Relaxed structures: F-43m BP(110) on Pm-3m CsHgF3(110)

2 cells of BP(110) on 1 of CsHgF3(110), with [001] along [001]; the film is strained by +1.0% and +1.0% in the plane and −0.2% along its normal. The learned potential PET-MAD placed the film on the substrate, for up to three pairs of terminations. DFT then relaxed up to 6 Å on each side of the interface, with the rest of the substrate held and the rest of the film rigid, and the same atoms of each slab alone.

The interface (28 B, 7 Cs, 21 F, 7 Hg and 28 P atoms), relaxed in r2SCAN+rVV10:
91
Lattice="4.5725 0 0 0 6.4665 0 0 0 57.6" pbc="T T F"
F 2.284 4.933 6.701
Hg 2.288 3.244 7.925
F 0.002 2.889 8.014
Cs 4.571 6.312 7.987
F 2.287 1.606 9.336
F 2.282 4.86 9.72
F 0.004 0.113 11.175
Hg 2.289 0.057 11.18
Cs 0.002 3.266 11.173
F 2.286 1.617 12.79
F 2.286 4.85 12.79
Cs 0 0 14.407
F 0 3.233 14.407
Hg 2.286 3.233 14.407
F 2.286 1.617 16.023
F 2.286 4.85 16.023
F 0 0 17.64
Hg 2.286 0 17.64
Cs 0 3.233 17.64
F 2.286 1.617 19.257
F 2.286 4.85 19.257
Cs 0 0 20.873
F 0 3.233 20.873
Hg 2.286 3.233 20.873
F 2.286 1.617 22.49
F 2.286 4.85 22.49
F 4.561 6.41 23.917
Cs 4.554 3.229 24.045
Hg 2.275 6.442 24.1
F 2.263 1.642 25.7
F 2.253 4.819 25.847
Cs 4.565 0.125 26.804
F 4.57 3.03 26.945
Hg 2.163 3.205 27.582
F 0.28 4.845 28.949
P 2.767 6.459 29.905
P 2.856 3.231 29.952
B 3.981 4.871 30.05
B 3.729 1.566 30.338
P 0.572 1.603 31.607
B 1.664 3.237 31.576
P 0.541 4.851 31.636
B 1.685 6.457 31.601
B 3.957 1.61 33.215
P 2.83 3.228 33.185
B 3.967 4.845 33.219
P 2.826 6.459 33.2
P 0.545 1.61 34.803
B 1.679 3.228 34.795
P 0.538 4.843 34.809
B 1.681 6.458 34.803
B 3.966 1.61 36.402
P 2.828 3.227 36.401
B 3.966 4.843 36.402
P 2.828 6.46 36.401
P 0.541 1.61 37.999
B 1.68 3.227 37.999
P 0.541 4.843 37.999
B 1.68 6.46 37.999
B 3.966 1.61 39.597
P 2.828 3.227 39.597
B 3.966 4.843 39.597
P 2.828 6.46 39.597
P 0.541 1.61 41.195
B 1.68 3.227 41.195
P 0.541 4.843 41.195
B 1.68 6.46 41.195
B 3.966 1.61 42.793
P 2.828 3.227 42.793
B 3.966 4.843 42.793
P 2.828 6.46 42.793
P 0.541 1.61 44.391
B 1.68 3.227 44.391
P 0.541 4.843 44.391
B 1.68 6.46 44.391
B 3.966 1.61 45.989
P 2.828 3.227 45.989
B 3.966 4.843 45.989
P 2.828 6.46 45.989
P 0.539 1.61 47.587
B 1.677 3.226 47.578
P 0.539 4.843 47.587
B 1.677 6.46 47.578
B 3.971 1.609 49.2
P 2.864 3.227 49.185
B 3.971 4.843 49.2
P 2.864 6.46 49.185
B 1.451 3.227 50.44
B 1.451 6.46 50.44
P 0.51 1.609 50.899
P 0.51 4.843 50.899

The slab of Pm-3m CsHgF3(110) alone (7 Cs, 21 F and 7 Hg atoms), relaxed in r2SCAN+rVV10:
35
Lattice="4.5725 0 0 0 6.4665 0 0 0 35.84" pbc="T T F"
F 2.284 4.933 6.979
Hg 2.288 3.244 8.202
F 0.002 2.889 8.291
Cs 4.571 6.312 8.265
F 2.287 1.606 9.613
F 2.282 4.86 9.997
Cs 0.002 3.266 11.45
F 0.004 0.113 11.452
Hg 2.289 0.057 11.458
F 2.286 1.617 13.068
F 2.286 4.85 13.068
Cs 0 0 14.684
F 0 3.233 14.684
Hg 2.286 3.233 14.684
F 2.286 1.617 16.301
F 2.286 4.85 16.301
F 0 0 17.917
Hg 2.286 0 17.917
Cs 0 3.233 17.917
F 2.286 1.617 19.534
F 2.286 4.85 19.534
Cs 0 0 21.151
F 0 3.233 21.151
Hg 2.286 3.233 21.151
F 2.286 1.617 22.767
F 2.286 4.85 22.767
F 0.002 0.122 24.376
Hg 2.288 0.061 24.379
Cs 0.001 3.267 24.379
F 2.288 4.853 25.819
F 2.289 1.585 26.22
F 0.004 2.903 27.498
Hg 2.29 3.248 27.604
Cs 0.002 6.314 27.566
F 2.288 4.92 28.836

The strained slab of F-43m BP(110) alone (28 B and 28 P atoms), relaxed in r2SCAN+rVV10:
56
Lattice="4.5725 0 0 0 6.4665 0 0 0 34.56" pbc="T T F"
P 2.76 3.216 6.776
P 2.76 6.449 6.776
B 3.699 1.599 7.239
B 3.699 4.832 7.239
P 0.551 1.599 8.484
B 1.655 3.215 8.48
P 0.551 4.832 8.484
B 1.655 6.448 8.481
B 3.937 1.599 10.094
P 2.803 3.215 10.08
B 3.938 4.832 10.094
P 2.803 6.449 10.081
P 0.52 1.599 11.686
B 1.659 3.216 11.685
P 0.521 4.833 11.686
B 1.659 6.449 11.685
B 3.942 1.599 13.284
P 2.804 3.215 13.284
B 3.942 4.832 13.284
P 2.804 6.449 13.284
P 0.517 1.599 14.882
B 1.656 3.215 14.882
P 0.517 4.832 14.882
B 1.656 6.448 14.882
B 3.942 1.599 16.48
P 2.804 3.215 16.48
B 3.942 4.832 16.48
P 2.804 6.449 16.48
P 0.517 1.599 18.078
B 1.656 3.215 18.078
P 0.517 4.832 18.078
B 1.656 6.448 18.078
B 3.942 1.599 19.676
P 2.804 3.215 19.676
B 3.942 4.832 19.676
P 2.804 6.449 19.676
P 0.517 1.599 21.274
B 1.656 3.215 21.274
P 0.517 4.832 21.274
B 1.656 6.448 21.274
B 3.942 1.599 22.872
P 2.804 3.215 22.872
B 3.942 4.832 22.872
P 2.804 6.449 22.872
P 0.515 1.599 24.47
B 1.653 3.215 24.461
P 0.515 4.832 24.47
B 1.653 6.448 24.461
B 3.947 1.598 26.083
P 2.84 3.216 26.067
B 3.947 4.831 26.083
P 2.84 6.449 26.067
B 1.427 3.216 27.323
B 1.427 6.449 27.323
P 0.486 1.598 27.782
P 0.486 4.831 27.782
